Relaxed surfaces of LiAlPt2 (Fm-3m)

Miller indices refer to the conventional cell with roughly a = 6.0 Å. A slab's termination, or an adsorbate's site, needn't be the most stable one. Unless it was free, the lattice is the bulk crystal's, which may come from another functional.

A (110) slab (7 Al, 7 Li and 14 Pt atoms), relaxed in r2SCAN+rVV10:
28
Lattice="4.2046 0 0 0 5.9462 0 0 0 26.8338" pbc="T T F"
Li 0 2.973 6.427
Al 0 0 7.075
Pt 2.102 1.429 7.211
Pt 2.102 4.517 7.211
Li 2.102 0 9.238
Pt 0 1.509 9.22
Al 2.102 2.973 9.181
Pt 0 4.438 9.22
Al 0 0 11.279
Pt 2.102 1.492 11.329
Li 0 2.973 11.311
Pt 2.102 4.454 11.329
Li 2.102 0 13.417
Pt 0 1.48 13.417
Al 2.102 2.973 13.417
Pt 0 4.466 13.417
Pt 2.102 1.492 15.505
Li 0 2.973 15.523
Pt 2.102 4.454 15.505
Al 0 0 15.555
Li 2.102 0 17.596
Pt 0 1.509 17.613
Pt 0 4.438 17.613
Al 2.102 2.973 17.653
Pt 2.102 1.429 19.623
Pt 2.102 4.517 19.623
Al 0 0 19.758
Li 0 2.973 20.407

A (331) slab (16 Al, 16 Li and 32 Pt atoms), relaxed in r2SCAN+rVV10:
64
Lattice="4.2046 0 0 0 18.3274 0 0 0 25.1332" pbc="T T F"
Li 0 2.818 6.937
Pt 2.102 1.228 7.703
Pt 0 10.371 7.677
Li 0 15.195 7.712
Li 2.102 6.051 7.753
Al 2.102 9.036 7.821
Al 0 18.175 7.783
Pt 0 7.614 8.23
Pt 2.102 16.795 8.227
Pt 0 4.795 8.866
Pt 2.102 13.948 8.903
Al 0 12.523 9.045
Al 2.102 3.388 9.061
Pt 0 1.94 9.493
Pt 2.102 11.114 9.477
Li 2.102 0.416 9.924
Li 0 9.589 9.899
Pt 2.102 8.137 10.221
Pt 0 17.305 10.207
Al 0 6.717 10.521
Al 2.102 15.874 10.518
Pt 2.102 5.287 10.856
Pt 0 14.443 10.852
Li 0 3.847 11.206
Li 2.102 13.005 11.212
Pt 2.102 2.411 11.534
Pt 0 11.575 11.534
Al 0 0.944 11.874
Al 2.102 10.122 11.86
Pt 0 8.674 12.241
Pt 2.102 17.826 12.243
Li 2.102 7.239 12.575
Li 0 16.394 12.558
Pt 0 5.806 12.89
Pt 2.102 14.959 12.892
Al 2.102 4.361 13.26
Al 0 13.511 13.273
Pt 0 2.894 13.599
Pt 2.102 12.058 13.599
Li 2.102 1.458 13.927
Li 0 10.628 13.921
Pt 0 0.018 14.277
Pt 2.102 9.189 14.281
Al 0 7.758 14.615
Al 2.102 16.916 14.612
Pt 2.102 6.328 14.927
Pt 0 15.495 14.912
Li 0 4.89 15.209
Li 2.102 14.043 15.234
Pt 2.102 3.366 15.641
Pt 0 12.518 15.656
Al 0 1.917 16.072
Al 2.102 11.11 16.088
Pt 0 9.684 16.23
Pt 2.102 0.51 16.268
Pt 0 6.838 16.907
Pt 2.102 16.019 16.903
Al 2.102 5.457 17.35
Al 0 14.596 17.312
Pt 0 4.078 17.431
Li 2.102 8.438 17.421
Li 0 17.581 17.38
Pt 2.102 13.262 17.456
Li 2.102 2.488 18.196

A (111) slab (10 Al, 10 Li and 20 Pt atoms), relaxed in r2SCAN+rVV10:
40
Lattice="4.2046 0 0 0 7.2826 0 0 0 31.3852" pbc="T T F"
Li 0 2.401 6.952
Pt 2.102 1.215 8.209
Pt 0 4.821 8.215
Al 2.102 3.639 8.774
Al 0 7.255 8.75
Pt 0 2.407 9.699
Pt 2.102 6.069 9.673
Li 2.102 1.208 10.609
Li 0 4.843 10.6
Pt 2.102 3.629 11.417
Pt 0 7.281 11.404
Al 2.102 6.064 12.228
Al 0 2.42 12.252
Pt 2.102 1.206 13.141
Pt 0 4.855 13.134
Li 2.102 3.64 13.976
Li 0 7.278 13.969
Pt 0 2.427 14.837
Pt 2.102 6.067 14.831
Al 2.102 1.214 15.693
Al 0 4.855 15.693
Pt 0 0 16.548
Pt 2.102 3.643 16.555
Li 0 2.432 17.416
Li 2.102 6.07 17.409
Pt 2.102 1.222 18.244
Pt 0 4.855 18.251
Al 0 0.008 19.133
Al 2.102 3.646 19.158
Pt 0 2.429 19.981
Pt 2.102 6.081 19.968
Li 2.102 1.22 20.776
Li 0 4.867 20.785
Pt 0 0.02 21.686
Pt 2.102 3.642 21.712
Al 0 2.455 22.635
Al 2.102 6.071 22.612
Pt 2.102 1.213 23.176
Pt 0 4.889 23.17
Li 0 0.026 24.433

A (210) slab (16 Al, 16 Li and 32 Pt atoms), relaxed in r2SCAN+rVV10:
64
Lattice="5.9462 0 0 0 13.2961 0 0 0 24.8569" pbc="T T F"
Li 2.973 4.037 6.809
Al 0 3.831 7.317
Li 2.973 13.052 7.487
Pt 1.53 2.043 7.851
Pt 4.416 2.043 7.851
Pt 1.553 8.965 7.896
Pt 4.394 8.965 7.896
Li 0 6.892 7.96
Al 0 0.106 8.382
Al 2.973 6.976 8.418
Pt 1.522 4.907 8.973
Pt 4.424 4.907 8.973
Pt 1.475 11.488 9.049
Pt 4.471 11.488 9.049
Al 2.973 2.831 9.739
Li 0 2.784 9.773
Al 0 9.469 9.754
Li 2.973 9.461 9.817
Pt 1.515 0.744 10.39
Pt 4.431 0.744 10.39
Pt 1.457 7.404 10.448
Pt 4.489 7.404 10.448
Al 0 5.36 11.031
Li 0 12.008 11.026
Al 2.973 11.99 11.016
Li 2.973 5.39 11.067
Pt 1.494 3.367 11.758
Pt 4.453 3.367 11.758
Pt 1.482 9.989 11.821
Pt 4.464 9.989 11.821
Al 0 1.33 12.39
Li 2.973 1.332 12.395
Li 0 7.975 12.462
Al 2.973 7.977 12.466
Pt 1.491 12.614 13.036
Pt 4.455 12.614 13.036
Pt 1.48 5.941 13.099
Pt 4.467 5.941 13.099
Li 0 3.917 13.789
Al 2.973 3.948 13.826
Al 0 10.614 13.841
Li 2.973 10.595 13.831
Pt 1.516 1.903 14.409
Pt 4.43 1.903 14.409
Pt 1.458 8.563 14.467
Pt 4.488 8.563 14.467
Li 0 13.142 15.04
Al 0 6.476 15.118
Li 2.973 6.524 15.084
Al 2.973 13.135 15.103
Pt 1.498 11.115 15.808
Pt 4.448 11.115 15.808
Pt 1.451 4.4 15.884
Pt 4.495 4.4 15.884
Al 0 2.331 16.438
Al 2.973 9.201 16.475
Li 2.973 2.416 16.897
Pt 1.42 0.342 16.96
Pt 4.526 0.342 16.96
Pt 1.443 7.264 17.006
Pt 4.503 7.264 17.006
Li 0 9.551 17.37
Al 2.973 5.477 17.54
Li 0 5.27 18.048
